Relaxed point defects in Mg2ZnO3 (P-3m1)

Each is one defect in a periodic cell, named by the atoms that it adds and removes. Nearby atoms may have rearranged, and its site needn't be the most stable one. Unless it was free, the lattice is the bulk crystal's, which may come from another functional.

One O vacancy (Mg80O119Zn40), relaxed in r2SCAN:
239
Lattice="-5.9825 10.3619 -7.3067 -5.9825 10.3619 7.3067 7.4781 12.9524 0" pbc="T T T"
O -4.485 16.409 -6.051
O -1.497 21.586 -6.05
O -4.487 11.226 -6.038
O -5.982 13.816 -6.038
O -2.995 13.814 -6.041
O -1.495 16.407 -6.048
O -2.991 18.997 -6.05
O 0.001 19 -6.048
O 1.496 21.592 -6.042
O 0 24.178 -6.038
Mg -4.481 9.489 -4.878
Mg -5.983 12.089 -4.864
Mg -2.98 12.089 -4.877
Mg -4.481 14.689 -4.877
Mg -1.494 14.681 -4.865
Mg -2.989 17.273 -4.868
Mg 0.002 17.271 -4.866
Mg -4.487 19.861 -4.868
Mg -1.497 19.858 -4.868
Mg 1.497 19.858 -4.865
Mg -0.005 22.442 -4.877
O -4.485 7.777 -3.66
O -2.98 10.356 -3.672
O -1.5 12.95 -3.658
O -2.995 15.541 -3.658
O 0 15.544 -3.658
O -5.982 15.556 -3.672
O -4.485 18.135 -3.659
O -1.495 18.134 -3.656
O 1.496 18.136 -3.657
O -2.992 20.723 -3.659
O 0 20.73 -3.658
O -1.507 23.308 -3.672
O -5.983 10.381 -3.631
O -7.462 12.943 -3.631
O -4.504 12.943 -3.631
Mg -1.493 6.042 -2.451
Mg -4.421 11.187 -2.49
Mg -5.983 13.893 -2.491
Mg -7.483 16.42 -2.45
Mg -0.067 24.14 -2.491
Mg -2.982 8.624 -2.45
Mg 0.003 8.634 -2.449
Mg -1.482 11.223 -2.448
Mg 1.497 11.226 -2.448
Mg -2.991 13.816 -2.44
Mg -0.001 13.817 -2.446
Mg 2.992 13.816 -2.45
Mg -4.481 16.42 -2.449
Mg -1.494 16.406 -2.445
Mg 1.496 16.408 -2.448
Mg 4.488 16.406 -2.448
Mg -5.982 19 -2.449
Mg -2.99 18.997 -2.446
Mg 0.002 18.999 -2.444
Mg 2.992 18.998 -2.448
Mg -4.489 21.587 -2.448
Mg -1.505 21.577 -2.448
Mg 1.497 21.588 -2.441
Mg -3.006 24.175 -2.449
Mg -1.496 26.77 -2.443
O -1.495 4.319 -1.261
O -2.993 6.911 -1.268
O 0 6.909 -1.266
O -4.484 9.512 -1.277
O -1.496 9.499 -1.27
O 1.496 9.499 -1.267
O -3.001 12.081 -1.277
O -0.004 12.091 -1.266
O 2.989 12.089 -1.265
O -7.467 14.676 -1.279
O -4.499 14.676 -1.277
O -1.498 14.678 -1.269
O 1.496 14.681 -1.267
O 4.486 14.68 -1.261
O -8.973 17.267 -1.268
O -5.982 17.269 -1.271
O -2.99 17.266 -1.267
O 0.002 17.271 -1.265
O 2.993 17.271 -1.265
O -7.476 19.859 -1.266
O -4.485 19.86 -1.267
O -1.492 19.863 -1.266
O 1.498 19.865 -1.269
O -5.982 22.452 -1.268
O -2.991 22.452 -1.269
O -0.003 22.463 -1.277
O -4.484 25.043 -1.266
O -1.488 25.033 -1.279
O -2.988 27.631 -1.27
Zn -5.987 10.534 -0.089
Zn -7.336 12.865 -0.096
Zn -4.64 12.866 -0.091
Zn -1.495 2.591 -0.005
Zn -2.993 5.188 -0.007
Zn 0.001 5.183 -0.006
Zn -4.499 7.796 0.001
Zn -1.497 7.773 -0.006
Zn 1.497 7.772 -0.006
Zn -2.994 10.365 0.005
Zn -0.003 10.363 -0.005
Zn 2.991 10.362 -0.006
Zn -1.523 12.955 0.002
Zn 1.488 12.953 -0.005
Zn 4.484 12.951 -0.005
Zn -5.983 15.539 0.005
Zn -3.002 15.52 0.001
Zn -0.003 15.543 -0.003
Zn 2.989 15.545 -0.005
Zn -10.465 18.127 -0.007
Zn -7.476 18.129 -0.006
Zn -4.484 18.129 -0.004
Zn -1.494 18.135 -0.003
Zn 1.496 18.139 -0.002
Zn -8.97 20.722 -0.006
Zn -5.979 20.721 -0.005
Zn -2.988 20.725 -0.002
Zn 0.015 20.747 0.001
Zn -7.474 23.314 -0.005
Zn -4.485 23.316 -0.003
Zn -1.495 23.316 0.006
Zn -5.976 25.907 -0.003
Zn -2.969 25.908 0.001
Zn -4.483 28.495 -0.003
Zn -1.485 28.471 -0.001
O -3.001 13.811 1.242
O 1.496 21.6 1.241
O -1.487 26.763 1.24
O -1.495 6.046 1.255
O -2.988 8.635 1.255
O 0.001 8.637 1.256
O -4.47 11.216 1.292
O -1.493 11.224 1.256
O 1.494 11.225 1.257
O -5.984 13.836 1.291
O -0.001 13.817 1.256
O 2.988 13.815 1.256
O -7.477 16.409 1.254
O -4.487 16.409 1.255
O -1.494 16.407 1.256
O 1.498 16.407 1.258
O 4.491 16.405 1.264
O -8.972 18.996 1.255
O -5.98 18.995 1.256
O -2.99 18.997 1.258
O 0.002 18.999 1.257
O 2.994 18.998 1.257
O -7.475 21.587 1.256
O -4.486 21.587 1.257
O -1.499 21.587 1.256
O -5.985 24.178 1.259
O -2.995 24.176 1.256
O -0.02 24.168 1.292
O -4.487 26.769 1.258
O -2.99 29.36 1.257
Mg -1.501 4.327 2.428
Mg -2.993 6.913 2.436
Mg 0 6.917 2.434
Mg -4.496 9.501 2.432
Mg -1.499 9.502 2.441
Mg -2.998 12.097 2.432
Mg -0.004 12.091 2.438
Mg 2.984 12.086 2.434
Mg -7.481 14.67 2.43
Mg -4.484 14.671 2.431
Mg -1.499 14.679 2.435
Mg 1.491 14.681 2.438
Mg 4.475 14.68 2.429
Mg -8.97 17.266 2.436
Mg -5.981 17.266 2.44
Mg -2.99 17.269 2.437
Mg 0.001 17.271 2.439
Mg 2.989 17.273 2.44
Mg -7.47 19.856 2.434
Mg -4.484 19.86 2.438
Mg -1.494 19.862 2.438
Mg 1.496 19.865 2.435
Mg -5.978 22.451 2.438
Mg -2.989 22.452 2.442
Mg 0.008 22.453 2.432
Mg -4.485 25.042 2.439
Mg -1.491 25.049 2.431
Mg -2.988 27.631 2.436
Mg -5.984 12.089 2.453
O -2.987 5.18 3.646
O -4.487 7.773 3.647
O -1.495 7.773 3.647
O 0.001 10.363 3.648
O -1.497 12.954 3.648
O 1.493 12.953 3.647
O -8.973 15.542 3.647
O -2.991 15.542 3.647
O 2.996 15.54 3.648
O -7.476 18.133 3.647
O -4.485 18.134 3.648
O -1.494 18.134 3.647
O 1.498 18.133 3.65
O -5.98 20.724 3.648
O -2.991 20.723 3.649
O 0.002 20.726 3.647
O -4.489 23.315 3.65
O -2.99 25.906 3.647
O -5.983 10.361 3.66
O -2.989 10.361 3.654
O -7.48 12.953 3.659
O -4.486 12.953 3.66
O -5.982 15.546 3.653
O 0.002 15.544 3.651
O -1.499 23.313 3.654
Mg -2.992 8.639 4.856
Mg -4.484 11.225 4.858
Mg -1.497 11.225 4.857
Mg -5.982 13.819 4.858
Mg -2.992 13.816 4.858
Mg -0.002 13.817 4.858
Mg -4.487 16.406 4.856
Mg -1.494 16.407 4.856
Mg 1.497 16.407 4.86
Mg -2.989 18.997 4.857
Mg 0.002 18.997 4.856
Mg 2.992 18.997 4.858
Mg -1.495 21.59 4.856
Mg 1.496 21.59 4.858
Mg -0.003 24.177 4.858
O -4.485 9.498 6.046
O -5.982 12.089 6.048
O -2.99 12.089 6.046
O -4.486 14.68 6.046
O -1.496 14.68 6.041
O -2.99 17.269 6.039
O 0.002 17.271 6.041
O -1.494 19.861 6.038
O 1.497 19.862 6.041
O 0 22.451 6.046
Zn -5.981 10.363 7.302
Zn -4.487 12.952 7.302
Zn -2.988 15.544 7.301
Zn -1.494 18.135 7.302
Zn 0 20.722 7.301

One O vacancy (Mg80O119Zn40, charge +1, atomic moments summing to 0.5 μB), relaxed in r2SCAN:
239
Lattice="-5.9825 10.3619 -7.3067 -5.9825 10.3619 7.3067 7.4781 12.9524 0" pbc="T T T"
O -4.487 11.225 -6.035
O -5.983 13.815 -6.035
O -2.996 13.813 -6.038
O -4.488 16.409 -6.049
O -1.498 16.406 -6.043
O -2.994 18.997 -6.047
O -0.001 19 -6.042
O -1.499 21.586 -6.048
O 1.495 21.593 -6.037
O 0 24.177 -6.034
Mg -4.481 9.488 -4.879
Mg -5.983 12.089 -4.864
Mg -2.979 12.088 -4.88
Mg -4.482 14.69 -4.88
Mg -1.496 14.68 -4.862
Mg -2.992 17.273 -4.866
Mg -0.002 17.271 -4.861
Mg -4.489 19.861 -4.866
Mg -1.5 19.858 -4.865
Mg 1.494 19.86 -4.861
Mg -0.008 22.44 -4.879
O -2.993 5.182 -3.653
O -4.487 7.78 -3.651
O -2.977 10.353 -3.669
O -1.504 12.947 -3.652
O 1.494 12.953 -3.655
O -8.965 15.538 -3.65
O -3 15.539 -3.651
O -0.004 15.543 -3.652
O 2.99 15.545 -3.652
O -5.984 15.559 -3.668
O -4.488 18.135 -3.657
O -1.497 18.134 -3.651
O -2.994 20.722 -3.656
O -1.51 23.305 -3.667
O -5.983 10.387 -3.621
O -7.456 12.939 -3.62
O -4.509 12.939 -3.621
O 1.495 18.137 -3.649
O -0.001 20.733 -3.65
O -2.983 25.899 -3.649
Mg -4.407 11.179 -2.506
Mg -5.982 13.908 -2.505
Mg -4.482 16.422 -2.45
Mg -0.081 24.131 -2.504
Mg -1.495 6.043 -2.445
Mg -2.981 8.622 -2.45
Mg 0.004 8.633 -2.448
Mg -1.479 11.222 -2.45
Mg 1.498 11.224 -2.447
Mg -2.992 13.816 -2.444
Mg -0.001 13.818 -2.445
Mg 2.988 13.816 -2.444
Mg -7.484 16.421 -2.45
Mg -1.495 16.406 -2.445
Mg 1.494 16.407 -2.442
Mg 4.484 16.406 -2.442
Mg -5.983 19 -2.449
Mg -2.993 18.997 -2.447
Mg 0 18.997 -2.444
Mg 2.989 18.997 -2.443
Mg -4.49 21.586 -2.447
Mg -1.508 21.574 -2.449
Mg 1.495 21.588 -2.442
Mg -3.008 24.174 -2.447
Mg -1.495 26.766 -2.442
O -1.497 4.318 -1.261
O -2.998 6.916 -1.263
O -0.003 6.908 -1.266
O -4.504 9.535 -1.265
O -1.503 9.501 -1.27
O 1.493 9.499 -1.265
O -3.031 12.086 -1.266
O -0.01 12.09 -1.264
O 2.989 12.089 -1.265
O -7.455 14.646 -1.265
O -4.509 14.648 -1.266
O -1.506 14.675 -1.26
O 1.491 14.68 -1.262
O 4.486 14.68 -1.26
O -8.968 17.26 -1.263
O -5.983 17.263 -1.269
O -2.995 17.263 -1.262
O -0.002 17.272 -1.259
O 2.99 17.273 -1.258
O -7.478 19.858 -1.266
O -4.486 19.859 -1.264
O -1.492 19.866 -1.261
O 1.495 19.872 -1.258
O -5.98 22.451 -1.264
O -2.985 22.453 -1.266
O 0.016 22.486 -1.264
O -4.477 25.041 -1.26
O -1.455 25.037 -1.263
O -2.979 27.625 -1.257
Zn -1.495 2.589 -0.002
Zn 0.001 5.182 -0.005
Zn -1.493 7.771 -0.003
Zn 1.497 7.771 -0.004
Zn 4.486 7.773 0
Zn -2.983 10.358 0
Zn 0.003 10.359 -0.003
Zn 2.99 10.36 -0.003
Zn 5.98 10.359 -0.002
Zn -4.47 12.965 0.018
Zn -1.485 12.956 0.002
Zn 1.496 12.953 -0.001
Zn 4.484 12.95 -0.003
Zn 0.003 15.546 0.002
Zn 2.988 15.542 -0.001
Zn -5.982 15.554 0.001
Zn -2.982 15.553 0.004
Zn -7.477 18.135 -0.003
Zn -4.486 18.136 -0.001
Zn -1.493 18.134 0.003
Zn 1.495 18.131 0.004
Zn 4.486 18.132 -0.001
Zn -8.971 20.722 -0.005
Zn -5.982 20.722 -0.004
Zn -2.995 20.722 0.001
Zn -0.004 20.714 0.005
Zn 2.992 20.714 0.004
Zn -7.476 23.314 -0.003
Zn -4.492 23.312 0.001
Zn -1.507 23.308 0.004
Zn 1.495 23.296 0.022
Zn -5.985 25.907 0.003
Zn -3.002 25.907 0.006
Zn -0.017 25.914 0.022
Zn -4.49 28.496 0.004
Zn -1.502 28.501 0.004
Zn -2.992 31.084 -0.001
O -4.499 11.233 1.245
O -5.983 13.803 1.246
O 0.01 24.184 1.247
O -1.499 6.048 1.257
O -2.999 8.639 1.255
O -0.005 8.638 1.256
O -1.503 11.23 1.255
O 1.49 11.226 1.258
O -2.996 13.814 1.256
O -0.002 13.817 1.262
O 2.988 13.815 1.259
O -7.477 16.398 1.256
O -4.486 16.399 1.256
O -1.493 16.406 1.263
O 1.499 16.406 1.265
O 4.491 16.403 1.27
O -8.971 18.992 1.257
O -5.979 18.992 1.257
O -2.988 18.995 1.259
O 0.003 18.997 1.264
O 2.993 18.996 1.265
O -7.474 21.585 1.257
O -4.483 21.587 1.258
O -1.49 21.59 1.258
O 1.496 21.593 1.258
O -5.983 24.178 1.263
O -2.986 24.181 1.258
O -4.486 26.769 1.265
O -1.491 26.765 1.259
O -2.992 29.36 1.265
Mg -1.502 4.327 2.428
Mg -2.992 6.91 2.442
Mg -0.001 6.918 2.434
Mg -4.486 9.493 2.45
Mg -1.497 9.501 2.441
Mg -2.987 12.092 2.449
Mg -0.002 12.09 2.443
Mg 2.982 12.084 2.436
Mg -1.493 14.681 2.446
Mg 1.492 14.679 2.443
Mg 4.474 14.678 2.429
Mg -8.972 17.268 2.443
Mg -5.98 17.268 2.443
Mg -2.988 17.27 2.445
Mg 0.002 17.269 2.447
Mg 2.991 17.269 2.447
Mg -7.469 19.855 2.435
Mg -4.483 19.859 2.442
Mg -1.495 19.858 2.446
Mg 1.496 19.857 2.448
Mg -5.979 22.45 2.441
Mg -2.992 22.45 2.444
Mg -4.489 25.042 2.446
Mg -2.994 27.633 2.447
Mg -5.983 12.089 2.453
Mg -7.482 14.682 2.45
Mg -4.482 14.683 2.45
Mg -0.002 22.444 2.451
Mg -1.502 25.042 2.451
O -1.499 7.774 3.649
O -5.982 10.362 3.649
O -2.995 10.364 3.647
O -0.003 10.363 3.649
O -7.478 12.952 3.65
O -4.488 12.952 3.649
O -5.982 15.538 3.647
O -7.476 18.129 3.648
O -4.485 18.13 3.649
O -5.98 20.722 3.648
O -1.493 23.316 3.649
O -4.486 7.769 3.654
O -1.497 12.953 3.652
O 1.493 12.952 3.652
O -2.99 15.541 3.653
O 0.004 15.542 3.656
O -1.493 18.132 3.654
O 1.5 18.131 3.657
O -2.989 20.724 3.65
O 0.003 20.723 3.654
Mg -2.992 8.635 4.861
Mg -4.486 11.225 4.863
Mg -1.495 11.226 4.862
Mg -5.983 13.816 4.864
Mg -2.99 13.816 4.864
Mg -0.001 13.816 4.863
Mg -4.485 16.407 4.862
Mg -1.494 16.407 4.864
Mg 1.497 16.406 4.865
Mg -2.99 18.996 4.861
Mg 0.001 18.995 4.864
Mg 2.991 18.994 4.864
Mg -1.496 21.585 4.863
Mg 1.496 21.585 4.865
Mg -0.001 24.177 4.864
O -4.486 9.497 6.046
O -5.983 12.088 6.046
O -2.991 12.088 6.045
O -4.487 14.678 6.045
O -1.493 14.678 6.047
O -2.99 17.269 6.043
O 0.004 17.269 6.048
O -1.495 19.859 6.044
O 1.5 19.859 6.049
O 0.001 22.451 6.046
Zn -5.983 10.362 7.305
Zn -4.487 12.952 7.304
Zn -2.989 15.545 7.304
